Relaxed structures from a DFT study of interstitial Ta in HfO2 (P21/c)

They can include metastable forms and reference structures, such as a clean host or a free molecule. Learned potentials proposed many of the starting structures, and made any amorphous part.

A periodic cell (Hf48O96Ta, charge +4, net moment 1 μB), relaxed in HSE06:
145
Lattice="-4.2489 10.3633 -5.2169 4.2489 10.3633 5.2169 11.0918 -5.1816 -5.2374" pbc="T T T"
Hf 7.734 5.393 -8.953
O 6.173 6.487 -7.95
O 6.652 3.831 -7.728
O 6.667 8.981 -7.732
O 8.512 6.077 -7.08
O 8.442 11.247 -7.078
O 8.473 0.887 -6.974
O 3.361 6.046 -7.016
Hf 5.137 9.959 -6.751
Hf 5.076 4.979 -6.745
Hf 7.264 2.406 -6.332
Hf 2.162 7.547 -6.311
Hf 7.346 7.51 -6.313
O 9.017 3.518 -6.133
O 9.043 -1.71 -6.027
O 3.94 3.436 -6.028
O -1.217 8.596 -6.046
O 3.895 8.626 -6.014
O 9.003 8.671 -6.003
O 5.511 11.865 -5.754
O 10.849 -3.918 -5.364
O 0.621 6.43 -5.358
O 10.865 6.483 -5.365
O 5.809 1.248 -5.297
O 5.751 6.461 -5.327
O 0.511 11.581 -5.285
O 10.803 11.627 -5.323
O 6.235 3.929 -5.107
O 1.104 9.103 -5.144
O 6.214 9.181 -5.106
Hf 10.001 2.831 -4.558
O 2.899 12.092 -4.472
O 8.094 6.83 -4.441
O 2.925 6.915 -4.416
O -2.232 12.124 -4.405
O 7.951 12.072 -4.433
Hf 9.787 -2.399 -4.16
O 8.1 1.799 -4.214
Hf -0.468 7.976 -4.157
Hf 9.797 7.973 -4.166
Hf 4.638 2.802 -4.129
Hf 4.64 7.973 -4.123
Hf -0.534 13.173 -4.092
Hf 4.642 13.186 -4.124
Hf 9.768 13.173 -4.114
Hf 12.03 0.206 -3.77
Hf 12.062 5.462 -3.751
Hf 6.812 0.144 -3.71
Hf 1.764 5.382 -3.743
Hf 6.85 5.399 -3.696
Hf 1.773 10.554 -3.705
Hf 11.983 10.581 -3.695
Hf 6.882 15.767 -3.688
Hf 6.949 10.5 -3.604
O -1.609 9.537 -3.468
O 8.553 -0.916 -3.388
O 3.501 4.323 -3.436
O 3.488 9.498 -3.43
O 8.621 9.45 -3.374
O 8.572 14.648 -3.396
O 3.454 14.662 -3.444
O 8.527 4.156 -3.337
O 10.336 1.229 -2.904
O 0.218 6.51 -2.777
O 5.339 11.681 -2.833
O 5.279 1.313 -2.68
O 5.315 6.503 -2.722
O 10.428 6.464 -2.748
O 0.209 11.716 -2.727
O 10.404 11.696 -2.703
O 5.304 16.878 -2.734
O 0.691 9.031 -2.556
O 5.791 -1.324 -2.518
O 10.7 3.666 -2.504
O 0.688 3.843 -2.529
O 5.778 3.822 -2.479
O 5.794 9.015 -2.498
O 10.92 9.004 -2.505
O 0.639 14.225 -2.482
O 5.771 14.2 -2.515
Ta 8.806 2.391 -2.33
O 2.468 0.849 -1.798
O 7.596 0.936 -1.831
O 2.522 6.034 -1.847
O 12.723 6.042 -1.845
O 7.63 6.078 -1.827
O 2.512 11.246 -1.831
O 7.635 11.203 -1.773
O 2.478 16.404 -1.808
Hf -0.882 4.958 -1.574
Hf -0.841 10.233 -1.622
Hf 4.163 -0.254 -1.531
Hf 4.208 4.978 -1.537
Hf 9.374 5.162 -1.496
Hf 9.368 10.119 -1.5
Hf 4.232 10.171 -1.545
Hf -0.896 15.343 -1.496
Hf 4.214 15.336 -1.544
Hf 1.436 7.568 -1.204
Hf 1.329 2.381 -1.11
Hf 11.67 2.4 -1.076
Hf 6.426 7.569 -1.065
Hf 11.611 7.577 -1.089
Hf 1.348 12.773 -1.107
Hf 6.463 12.752 -1.105
Hf 1.301 17.913 -1.079
Hf 6.142 2.385 -0.968
O 8.068 3.511 -0.878
O 3.061 3.444 -0.814
O 13.268 3.513 -0.77
O 3.101 8.642 -0.837
O 8.159 8.637 -0.796
O 3.055 13.836 -0.811
O -0.167 6.466 -0.242
O 4.889 11.635 -0.158
O 4.869 6.427 -0.105
O 10.011 6.512 -0.109
O 0.363 9.216 -0.001
O 5.31 3.912 0.142
O 0.241 3.951 0.092
O 10.396 3.992 0.097
O 5.359 9.11 0.113
O 10.475 9.103 0.1
O 0.247 14.308 0.12
O 5.375 14.287 0.079
O 0.223 19.464 0.123
O 2.058 6.918 0.754
O 7.18 6.888 0.801
O 12.328 6.881 0.78
O 2.097 12.094 0.783
O 7.181 12.093 0.804
O 2.04 17.272 0.821
Hf 3.794 7.988 1.085
Hf 8.876 7.982 1.087
Hf 3.822 13.185 1.062
Hf 5.986 5.409 1.545
Hf 6.004 10.582 1.504
O 2.597 4.328 1.822
O 2.575 9.454 1.824
O 7.719 9.497 1.797
O 2.608 14.675 1.803
O 4.41 6.522 2.51
O 4.427 11.695 2.469
O 4.909 9.029 2.718
Hf 3.384 10.166 3.687

A periodic cell (Hf48O96Ta, charge +5), relaxed in HSE06:
145
Lattice="-4.2489 10.3633 -5.2169 4.2489 10.3633 5.2169 11.0918 -5.1816 -5.2374" pbc="T T T"
Hf 7.728 5.398 -8.958
O 6.173 6.498 -7.946
O 6.649 3.833 -7.732
O 6.663 9 -7.735
O 8.51 6.081 -7.084
O 8.404 11.246 -7.08
O 8.474 0.899 -6.969
O 3.357 6.047 -7.011
Hf 5.07 4.983 -6.747
Hf 5.137 9.95 -6.743
Hf 7.238 2.402 -6.345
Hf 2.156 7.549 -6.309
Hf 7.342 7.511 -6.312
O 9.01 3.522 -6.134
O 9.039 -1.699 -6.023
O 3.948 3.428 -6.034
O -1.22 8.591 -6.047
O 3.892 8.633 -6.01
O 8.999 8.671 -6.005
O 5.512 11.866 -5.782
O 10.845 -3.91 -5.365
O 0.619 6.43 -5.361
O 10.874 6.49 -5.369
O 5.812 1.241 -5.298
O 5.751 6.46 -5.323
O 0.493 11.576 -5.279
O 10.791 11.633 -5.324
O 6.238 3.926 -5.112
O 1.101 9.103 -5.143
O 6.216 9.176 -5.107
Hf 10.039 2.837 -4.643
O 2.893 12.089 -4.481
O 8.102 6.809 -4.444
O 2.924 6.92 -4.415
O -2.242 12.135 -4.403
O 7.945 12.078 -4.423
Hf 9.785 -2.392 -4.161
O 8.086 1.814 -4.18
Hf -0.473 7.974 -4.159
Hf 9.798 7.972 -4.172
Hf 4.635 2.797 -4.13
Hf 4.638 7.973 -4.12
Hf -0.546 13.178 -4.091
Hf 4.64 13.182 -4.112
Hf 9.77 13.179 -4.112
Hf 12.031 0.207 -3.773
Hf 1.768 5.379 -3.754
Hf 12.087 5.49 -3.751
Hf 6.795 0.127 -3.712
Hf 6.839 5.394 -3.707
Hf 1.775 10.552 -3.705
Hf 11.979 10.581 -3.698
Hf 6.883 15.77 -3.682
Hf 6.953 10.492 -3.598
O -1.611 9.543 -3.471
O 3.45 14.657 -3.453
O 8.541 -0.91 -3.377
O 3.51 4.326 -3.444
O 8.623 9.445 -3.378
O 3.488 9.498 -3.429
O 8.572 14.655 -3.396
O 8.531 4.086 -3.342
O 10.274 1.275 -2.967
O 0.226 6.509 -2.786
O 10.428 6.454 -2.751
O 5.34 11.677 -2.837
O 5.278 1.307 -2.676
O 5.323 6.498 -2.726
O 0.209 11.724 -2.731
O 10.399 11.696 -2.702
O 5.303 16.881 -2.736
O 0.687 9.034 -2.551
O 5.79 -1.321 -2.516
O 10.647 3.642 -2.466
O 0.691 3.843 -2.536
O 5.782 3.814 -2.481
O 5.794 9.01 -2.499
O 10.92 9 -2.508
O 0.626 14.232 -2.483
O 5.768 14.198 -2.514
Ta 8.766 2.385 -2.332
O 2.53 6.027 -1.854
O 2.46 0.845 -1.797
O 7.6 0.962 -1.816
O 7.628 6.033 -1.829
O 12.726 6.052 -1.849
O 2.511 11.249 -1.833
O 7.631 11.19 -1.767
O 2.474 16.405 -1.814
Hf -0.884 4.955 -1.591
Hf -0.839 10.262 -1.643
Hf 4.153 -0.257 -1.53
Hf 4.213 4.974 -1.541
Hf 9.393 5.181 -1.49
Hf 9.363 10.11 -1.503
Hf 4.237 10.176 -1.547
Hf 4.214 15.341 -1.549
Hf -0.906 15.35 -1.495
Hf 1.467 7.564 -1.23
Hf 1.329 2.383 -1.115
Hf 11.675 2.414 -1.054
Hf 6.427 7.56 -1.068
Hf 11.617 7.586 -1.085
Hf 1.353 12.785 -1.114
Hf 6.466 12.752 -1.106
Hf 1.296 17.913 -1.081
Hf 6.107 2.383 -0.959
O 8.075 3.463 -0.896
O 3.066 3.439 -0.82
O 13.265 3.527 -0.765
O 3.106 8.646 -0.84
O 8.164 8.615 -0.807
O 3.058 13.842 -0.815
O -0.168 6.48 -0.27
O 4.891 11.637 -0.159
O 4.863 6.426 -0.106
O 10.018 6.515 -0.108
O 0.362 9.226 0.003
O 5.306 3.913 0.144
O 0.238 3.966 0.087
O 10.38 3.994 0.106
O 5.362 9.105 0.108
O 10.468 9.101 0.101
O 0.242 14.315 0.116
O 5.381 14.287 0.072
O 0.222 19.469 0.119
O 2.04 6.932 0.747
O 7.179 6.881 0.795
O 12.329 6.887 0.783
O 2.105 12.109 0.777
O 7.179 12.095 0.805
O 2.034 17.273 0.82
Hf 3.794 7.99 1.084
Hf 8.866 7.978 1.088
Hf 3.834 13.19 1.056
Hf 5.98 5.41 1.547
Hf 6.003 10.58 1.5
O 2.591 4.343 1.816
O 2.569 9.454 1.824
O 7.719 9.496 1.792
O 2.605 14.675 1.8
O 4.398 6.524 2.51
O 4.425 11.697 2.466
O 4.905 9.03 2.713
Hf 3.391 10.172 3.687

A periodic cell (Hf48O96Ta, charge +4, net moment 1 μB), relaxed in HSE06:
145
Lattice="-4.2489 10.3633 -5.2169 4.2489 10.3633 5.2169 11.0918 -5.1816 -5.2374" pbc="T T T"
Hf 7.731 5.394 -8.957
O 6.17 6.487 -7.953
O 6.649 3.832 -7.731
O 6.665 8.981 -7.736
O 8.509 6.078 -7.084
O 8.439 11.248 -7.081
O 8.471 0.888 -6.977
O 3.358 6.046 -7.019
Hf 5.134 9.96 -6.754
Hf 5.073 4.98 -6.749
Hf 7.261 2.407 -6.335
Hf 2.159 7.548 -6.315
Hf 7.343 7.511 -6.317
O 9.014 3.519 -6.136
O 9.04 -1.709 -6.031
O 3.937 3.437 -6.031
O -1.22 8.597 -6.049
O 3.892 8.626 -6.018
O 9.001 8.672 -6.006
O 5.509 11.866 -5.758
O 10.846 -3.917 -5.367
O 0.618 6.43 -5.361
O 10.863 6.484 -5.368
O 5.807 1.249 -5.3
O 5.749 6.462 -5.33
O 0.508 11.582 -5.288
O 10.8 11.628 -5.326
O 6.233 3.93 -5.11
O 1.102 9.104 -5.147
O 6.211 9.182 -5.11
Hf 9.998 2.832 -4.561
O 2.896 12.093 -4.475
O 8.092 6.83 -4.444
O 2.923 6.915 -4.42
O -2.235 12.125 -4.409
O 7.949 12.073 -4.436
Hf 9.784 -2.398 -4.163
O 8.098 1.8 -4.218
Hf -0.471 7.977 -4.161
Hf 9.795 7.974 -4.169
Hf 4.635 2.802 -4.132
Hf 4.637 7.974 -4.127
Hf -0.537 13.174 -4.095
Hf 4.639 13.187 -4.128
Hf 9.766 13.174 -4.117
Hf 12.027 0.207 -3.773
Hf 12.06 5.463 -3.754
Hf 6.809 0.144 -3.713
Hf 1.762 5.383 -3.746
Hf 6.847 5.4 -3.7
Hf 1.771 10.555 -3.708
Hf 11.981 10.582 -3.698
Hf 6.88 15.768 -3.691
Hf 6.947 10.501 -3.607
O -1.611 9.537 -3.471
O 8.55 -0.916 -3.391
O 3.498 4.324 -3.439
O 3.486 9.499 -3.433
O 8.618 9.451 -3.377
O 8.57 14.649 -3.399
O 3.452 14.663 -3.448
O 8.524 4.157 -3.34
O 10.333 1.229 -2.907
O 0.215 6.511 -2.781
O 10.426 6.465 -2.751
O 5.337 11.682 -2.836
O 5.276 1.314 -2.683
O 5.312 6.504 -2.726
O 0.206 11.717 -2.73
O 10.401 11.697 -2.706
O 5.302 16.879 -2.737
O 0.688 9.032 -2.559
O 5.789 -1.323 -2.521
O 10.698 3.667 -2.507
O 0.686 3.844 -2.533
O 5.776 3.823 -2.482
O 5.791 9.016 -2.501
O 10.917 9.005 -2.509
O 0.637 14.226 -2.486
O 5.768 14.201 -2.518
Ta 8.803 2.392 -2.333
O 2.52 6.035 -1.85
O 2.465 0.85 -1.802
O 7.593 0.937 -1.834
O 12.72 6.043 -1.848
O 7.627 6.08 -1.83
O 2.509 11.247 -1.835
O 7.633 11.204 -1.777
O 2.476 16.405 -1.812
Hf -0.884 4.959 -1.577
Hf -0.843 10.234 -1.625
Hf 4.16 -0.253 -1.534
Hf 4.205 4.979 -1.541
Hf 9.371 5.163 -1.5
Hf 9.365 10.12 -1.503
Hf 4.229 10.172 -1.548
Hf -0.899 15.344 -1.5
Hf 4.212 15.337 -1.548
Hf 1.433 7.568 -1.207
Hf 1.327 2.382 -1.113
Hf 11.667 2.401 -1.079
Hf 6.424 7.57 -1.068
Hf 11.609 7.578 -1.093
Hf 1.345 12.774 -1.11
Hf 6.46 12.753 -1.108
Hf 1.298 17.914 -1.082
Hf 6.14 2.386 -0.971
O 8.065 3.512 -0.881
O 3.058 3.445 -0.817
O 13.265 3.514 -0.773
O 3.099 8.643 -0.84
O 8.156 8.638 -0.799
O 3.052 13.837 -0.814
O -0.169 6.467 -0.246
O 4.887 11.636 -0.161
O 4.866 6.428 -0.108
O 10.008 6.513 -0.112
O 0.361 9.217 -0.004
O 5.307 3.913 0.139
O 0.239 3.952 0.089
O 10.394 3.993 0.094
O 5.356 9.111 0.109
O 10.472 9.104 0.097
O 0.244 14.309 0.117
O 5.372 14.287 0.076
O 0.22 19.465 0.119
O 2.056 6.919 0.751
O 7.178 6.889 0.798
O 12.325 6.882 0.777
O 2.094 12.095 0.779
O 7.179 12.094 0.8
O 2.038 17.273 0.817
Hf 3.791 7.989 1.081
Hf 8.873 7.983 1.083
Hf 3.819 13.186 1.059
Hf 5.983 5.41 1.542
Hf 6.002 10.583 1.501
O 2.594 4.329 1.819
O 2.573 9.455 1.82
O 7.717 9.497 1.794
O 2.606 14.675 1.799
O 4.407 6.523 2.507
O 4.424 11.696 2.466
O 4.906 9.03 2.715
Hf 3.382 10.167 3.684

A periodic cell (Hf48O96Ta, charge +3), relaxed in HSE06:
145
Lattice="-4.2489 10.3633 -5.2169 4.2489 10.3633 5.2169 11.0918 -5.1816 -5.2374" pbc="T T T"
Hf 7.734 5.389 -8.954
O 6.171 6.484 -7.956
O 6.652 3.831 -7.73
O 6.663 8.978 -7.738
O 8.509 6.077 -7.082
O 8.462 11.253 -7.081
O 8.471 0.876 -6.977
O 3.361 6.043 -7.021
Hf 5.121 9.982 -6.763
Hf 5.078 4.976 -6.749
Hf 7.287 2.413 -6.326
Hf 2.164 7.545 -6.316
Hf 7.343 7.517 -6.323
O 9.025 3.513 -6.147
O 9.043 -1.723 -6.038
O 3.934 3.441 -6.028
O -1.214 8.6 -6.047
O 3.899 8.615 -6.025
O 9.003 8.674 -6.007
O 5.495 11.869 -5.733
O 10.849 -3.926 -5.366
O 0.621 6.429 -5.355
O 10.853 6.48 -5.365
O 5.807 1.254 -5.301
O 5.75 6.464 -5.335
O 0.526 11.583 -5.288
O 10.81 11.624 -5.327
O 6.233 3.933 -5.111
O 1.107 9.102 -5.149
O 6.207 9.191 -5.113
Hf 9.988 2.828 -4.503
O 2.904 12.093 -4.454
O 8.085 6.849 -4.449
O 2.925 6.911 -4.419
O -2.227 12.116 -4.41
O 7.952 12.067 -4.447
Hf 9.786 -2.402 -4.164
O 8.103 1.803 -4.23
Hf -0.467 7.977 -4.159
Hf 9.794 7.973 -4.161
Hf 4.644 2.801 -4.131
Hf 4.64 7.975 -4.131
Hf -0.528 13.171 -4.096
Hf 4.64 13.194 -4.132
Hf 9.761 13.167 -4.123
Hf 12.021 0.21 -3.766
Hf 12.036 5.437 -3.75
Hf 6.825 0.16 -3.708
Hf 1.763 5.382 -3.736
Hf 6.857 5.41 -3.698
Hf 1.769 10.554 -3.705
Hf 11.983 10.58 -3.696
Hf 6.879 15.765 -3.695
Hf 6.945 10.507 -3.613
O -1.607 9.536 -3.474
O 8.564 -0.908 -3.408
O 8.536 4.199 -3.355
O 3.499 4.318 -3.434
O 3.488 9.499 -3.435
O 8.617 9.454 -3.374
O 8.573 14.646 -3.401
O 3.452 14.663 -3.426
O 10.368 1.23 -2.861
O 0.213 6.509 -2.773
O 5.339 11.684 -2.828
O 5.275 1.317 -2.688
O 5.306 6.504 -2.728
O 10.426 6.478 -2.748
O 0.209 11.713 -2.727
O 10.407 11.698 -2.709
O 5.303 16.875 -2.733
O 0.691 9.026 -2.566
O 5.791 -1.33 -2.523
O 10.744 3.696 -2.549
O 0.685 3.84 -2.527
O 5.787 3.821 -2.482
O 5.794 9.016 -2.502
O 10.918 9.01 -2.505
O 0.643 14.221 -2.482
O 5.771 14.202 -2.515
Ta 8.802 2.417 -2.325
O 2.473 0.849 -1.801
O 7.569 0.897 -1.823
O 2.52 6.034 -1.845
O 12.72 6.033 -1.841
O 7.634 6.113 -1.847
O 2.508 11.238 -1.827
O 7.637 11.212 -1.781
O 2.48 16.404 -1.805
Hf -0.882 4.956 -1.564
Hf -0.844 10.216 -1.612
Hf 4.174 -0.249 -1.536
Hf 4.209 4.974 -1.538
Hf 9.355 5.12 -1.505
Hf 9.371 10.126 -1.5
Hf 4.229 10.166 -1.547
Hf -0.896 15.341 -1.503
Hf 4.212 15.332 -1.539
Hf 1.416 7.566 -1.19
Hf 1.328 2.377 -1.109
Hf 11.645 2.397 -1.098
Hf 6.43 7.57 -1.071
Hf 11.599 7.565 -1.096
Hf 1.341 12.763 -1.102
Hf 6.459 12.75 -1.105
Hf 1.303 17.914 -1.081
Hf 6.186 2.381 -0.965
O 3.055 3.445 -0.815
O 13.267 3.498 -0.782
O 8.031 3.579 -0.83
O 3.102 8.632 -0.844
O 8.156 8.651 -0.791
O 3.05 13.83 -0.809
O -0.161 6.443 -0.225
O 4.887 11.634 -0.158
O 4.875 6.426 -0.111
O 10.007 6.498 -0.108
O 0.38 9.218 -0.017
O 0.243 3.937 0.093
O 5.306 3.911 0.143
O 10.418 3.98 0.093
O 5.357 9.113 0.111
O 10.477 9.104 0.099
O 0.246 14.304 0.121
O 5.369 14.284 0.083
O 0.221 19.459 0.121
O 2.07 6.911 0.754
O 7.183 6.887 0.798
O 12.324 6.88 0.779
O 2.085 12.086 0.787
O 7.183 12.09 0.8
O 2.042 17.273 0.821
Hf 3.793 7.987 1.079
Hf 8.884 7.982 1.081
Hf 3.81 13.178 1.064
Hf 5.989 5.407 1.541
Hf 6.006 10.58 1.505
O 2.597 4.322 1.819
O 2.583 9.458 1.815
O 7.719 9.493 1.798
O 2.61 14.676 1.8
O 4.418 6.521 2.505
O 4.428 11.693 2.469
O 4.912 9.027 2.718
Hf 3.375 10.158 3.684

A periodic cell (Hf48O96Ta, charge +2, net moment 1 μB), relaxed in HSE06:
145
Lattice="-4.2489 10.3633 -5.2169 4.2489 10.3633 5.2169 11.0918 -5.1816 -5.2374" pbc="T T T"
Hf 7.699 5.409 -8.974
O 6.154 6.525 -7.967
O 6.666 3.847 -7.754
O 6.64 9.048 -7.72
O 8.496 0.902 -7.065
O 8.46 6.085 -7.096
O 8.553 11.335 -7.113
O 3.372 6.048 -7.032
Hf 5.088 4.96 -6.769
Hf 5.045 10.106 -6.723
Hf 7.317 2.382 -6.337
Hf 2.173 7.548 -6.301
Hf 7.284 7.564 -6.309
O 8.993 -1.695 -6.03
O 3.932 3.45 -6.049
O 9.119 3.481 -6.014
O -1.203 8.635 -6.031
O 3.897 8.642 -6.021
O 8.987 8.689 -6.02
Hf 7.108 12.728 -6.017
O 10.838 -3.931 -5.359
O 10.881 1.203 -5.351
O 5.765 1.267 -5.353
O 5.734 6.423 -5.353
O 10.859 6.355 -5.357
O 10.84 11.616 -5.36
O 0.617 6.439 -5.32
O 0.624 11.607 -5.345
O 5.616 11.52 -5.233
O 6.254 3.921 -5.136
O 1.097 9.091 -5.08
O 6.218 9.067 -5.105
O 8.063 1.695 -4.458
O 8.066 6.871 -4.46
O 2.934 6.894 -4.43
O -2.178 12.064 -4.446
O 2.885 12.087 -4.39
O 8.045 12.036 -4.347
Hf 9.726 -2.39 -4.159
Hf 4.668 2.806 -4.151
Hf -0.451 13.15 -4.159
Hf 9.78 13.137 -4.152
Hf 9.703 2.797 -4.14
Hf -0.48 7.976 -4.133
Hf 4.641 7.966 -4.129
Hf 9.731 8.028 -4.147
Hf 4.578 13.155 -4.053
Hf 11.969 0.062 -3.743
Hf 6.863 0.211 -3.701
Hf 1.769 5.389 -3.701
Hf 6.874 5.39 -3.72
Hf 11.959 5.558 -3.696
Hf 1.754 10.556 -3.685
Hf 11.99 10.575 -3.721
Hf 6.863 15.766 -3.673
Hf 6.825 10.521 -3.631
O 8.601 14.668 -3.481
O 8.604 -0.853 -3.414
O 3.497 4.311 -3.43
O 8.603 4.297 -3.39
O -1.662 9.506 -3.448
O 3.472 9.485 -3.404
O 8.562 9.471 -3.39
O 3.472 14.681 -3.389
Ta 12.567 2.766 -3.001
O 5.319 1.333 -2.735
O 10.588 1.467 -2.713
O 0.206 6.519 -2.726
O 5.326 6.507 -2.747
O 10.394 6.588 -2.722
O 0.185 11.698 -2.734
O 5.286 11.693 -2.67
O 10.417 11.72 -2.742
O 5.303 16.884 -2.708
O 5.8 -1.329 -2.488
O 5.806 3.841 -2.516
O 0.674 3.851 -2.501
O 5.772 9.016 -2.502
O 10.902 9.073 -2.512
O 0.681 14.203 -2.508
O 5.778 14.211 -2.465
O 10.945 3.976 -2.392
O 0.637 9.035 -2.422
O 2.508 0.866 -1.816
O 7.648 0.9 -1.83
O 2.526 6.051 -1.834
O 7.623 6.051 -1.831
O 12.745 6.105 -1.83
O 2.485 11.216 -1.786
O 7.594 11.202 -1.774
O 2.507 16.411 -1.799
Hf -0.957 10.213 -1.613
Hf 4.218 -0.22 -1.525
Hf -0.902 4.961 -1.535
Hf 4.237 4.956 -1.548
Hf 9.305 4.978 -1.493
Hf 4.206 10.149 -1.507
Hf 9.334 10.156 -1.518
Hf -0.872 15.317 -1.54
Hf 4.222 15.338 -1.502
Hf 1.34 2.372 -1.101
Hf 6.438 2.375 -1.093
Hf 1.336 7.515 -1.116
Hf 6.48 7.559 -1.112
Hf 11.528 7.588 -1.089
Hf 1.34 12.749 -1.098
Hf 6.44 12.741 -1.073
Hf 1.332 17.915 -1.11
O 13.193 3.414 -0.999
O 3.042 3.473 -0.811
O 8.158 3.452 -0.775
O 3.066 8.603 -0.803
O 8.194 8.622 -0.814
O 3.059 13.811 -0.819
O 4.924 6.434 -0.151
O 9.987 6.428 -0.106
O 4.863 11.625 -0.087
O 0.221 3.862 0.092
O 5.354 3.921 0.096
O 5.425 9.136 0.071
O 10.468 9.112 0.114
O 0.226 14.272 0.102
O 5.36 14.291 0.119
O 0.174 19.466 0.074
O 10.395 3.915 0.202
O 0.491 8.868 0.461
O 2.2 6.704 0.742
O 7.189 6.906 0.798
O 12.275 6.908 0.791
O 7.192 12.102 0.808
O 2.05 12.164 0.807
O 2.048 17.283 0.794
Hf 3.942 7.956 1.001
Hf 8.9 7.988 1.092
Hf 3.807 13.182 1.085
Hf 6.025 5.385 1.514
Hf 6.026 10.59 1.516
O 2.662 9.605 1.729
O 2.591 4.227 1.841
O 7.744 9.503 1.791
O 2.621 14.697 1.787
O 4.489 6.487 2.471
O 4.44 11.699 2.505
O 4.939 9.033 2.695
Hf 3.378 10.187 3.675

A periodic cell (Hf48O96Ta, charge +1), relaxed in HSE06:
145
Lattice="-4.2489 10.3633 -5.2169 4.2489 10.3633 5.2169 11.0918 -5.1816 -5.2374" pbc="T T T"
Hf 7.625 5.363 -8.894
O 6.095 6.543 -7.915
O 6.597 3.826 -7.715
O 6.672 9.038 -7.728
O 8.492 0.872 -7.053
O 3.343 6.035 -7.027
O 8.441 5.999 -7.022
O 8.461 11.233 -7.02
Hf 5.09 10.147 -6.756
Hf 5.073 4.962 -6.738
Hf 7.307 2.372 -6.341
Hf 2.21 7.53 -6.341
Hf 7.304 7.547 -6.331
O 9.032 8.628 -6.065
O 9.028 -1.724 -6.04
O 3.893 3.45 -6.027
O 9.017 3.46 -6.012
O -1.287 8.739 -5.959
O 3.883 8.658 -6.028
O 5.753 1.26 -5.392
O 10.883 6.449 -5.412
O 10.838 11.612 -5.35
O 10.823 -3.925 -5.342
O 10.854 1.262 -5.347
O 0.632 6.439 -5.348
O 5.724 6.437 -5.33
O 5.718 11.613 -5.337
O 0.951 9.21 -5.175
O 6.216 3.925 -5.127
O 6.207 9.098 -5.119
Ta -0.964 10.556 -4.758
O 8.07 1.723 -4.458
O 2.945 12.092 -4.456
O 2.914 6.917 -4.43
O 8.051 6.9 -4.443
O 8.01 12.085 -4.423
O -2.255 12.235 -4.267
Hf 4.662 2.807 -4.168
Hf 9.758 7.987 -4.169
Hf -0.451 13.326 -4.158
Hf 9.778 -2.387 -4.147
Hf 9.776 2.811 -4.145
Hf -0.45 7.851 -4.129
Hf 4.648 7.986 -4.147
Hf 9.729 13.146 -4.147
Hf 4.659 13.174 -4.141
Hf 6.949 0.205 -3.791
Hf 11.968 0.232 -3.708
Hf 1.791 5.377 -3.69
Hf 6.876 5.398 -3.72
Hf 12.005 5.395 -3.719
Hf 1.785 10.596 -3.735
Hf 6.854 10.572 -3.708
Hf 11.985 10.555 -3.711
Hf 6.883 15.75 -3.724
O 8.586 9.498 -3.457
O 8.642 -0.856 -3.448
O 3.498 4.314 -3.422
O 8.587 4.306 -3.432
O 3.453 9.479 -3.412
O 3.463 14.653 -3.398
O 8.584 14.68 -3.424
O -1.77 9.289 -3.323
O -0.029 11.535 -2.996
O 5.39 1.327 -2.837
O 10.433 6.51 -2.777
O 10.427 11.68 -2.759
O 5.295 16.847 -2.756
O 10.41 1.343 -2.73
O 0.215 6.458 -2.707
O 5.31 6.521 -2.736
O 5.279 11.694 -2.721
O 5.915 -1.428 -2.63
O 0.693 3.824 -2.481
O 5.791 3.845 -2.524
O 10.905 3.854 -2.521
O 0.646 8.992 -2.506
O 5.757 9.038 -2.504
O 10.899 9.016 -2.544
O 0.672 14.156 -2.5
O 5.788 14.195 -2.503
O 7.623 0.862 -1.851
Hf 4.409 -0.229 -1.813
O 12.74 6.047 -1.829
O 2.529 6.075 -1.818
O 7.617 6.057 -1.841
O 7.601 11.224 -1.817
O 2.42 11.26 -1.845
O 2.534 16.458 -1.831
O 2.633 0.857 -1.652
Hf 9.339 4.974 -1.563
Hf 9.337 10.148 -1.569
Hf -0.887 4.956 -1.514
Hf 4.247 4.995 -1.54
Hf -0.911 10.118 -1.487
Hf 4.196 10.159 -1.533
Hf -0.91 15.346 -1.518
Hf 4.232 15.332 -1.544
Hf 6.487 2.398 -1.134
Hf 11.534 2.379 -1.101
Hf 1.332 7.556 -1.088
Hf 6.443 7.564 -1.116
Hf 11.576 7.559 -1.13
Hf 6.431 12.725 -1.087
Hf 1.31 17.923 -1.075
Hf 1.331 2.373 -1.049
Hf 1.374 12.794 -1.031
O 8.172 8.626 -0.859
O 3.032 3.511 -0.8
O 8.177 3.479 -0.817
O 13.239 3.457 -0.827
O 3.029 8.673 -0.796
O 3.058 13.851 -0.763
O 4.888 1.391 -0.231
O 10.002 6.438 -0.162
O 4.868 6.488 -0.125
O 4.859 11.617 -0.104
O 10.484 9.114 0.031
O 0.248 3.928 0.112
O 10.464 3.93 0.097
O 5.389 4.014 0.081
O 0.237 9.115 0.115
O 5.357 9.13 0.104
O 0.246 14.29 0.106
O 5.368 14.285 0.118
O 0.163 19.426 0.123
O 7.213 6.879 0.747
O 2.055 6.934 0.813
O 12.283 6.914 0.787
O 2.094 12.092 0.819
O 7.18 12.064 0.832
O 2.088 17.184 0.757
Hf 8.95 7.938 0.994
Hf 3.784 7.987 1.081
Hf 3.826 13.17 1.12
Hf 6.035 5.437 1.513
Hf 6.002 10.544 1.52
O 7.725 9.433 1.725
O 2.637 4.425 1.794
O 2.631 9.507 1.809
O 2.622 14.65 1.827
O 4.455 6.515 2.496
O 4.516 11.681 2.531
O 4.934 9.031 2.722
Hf 3.352 10.13 3.713
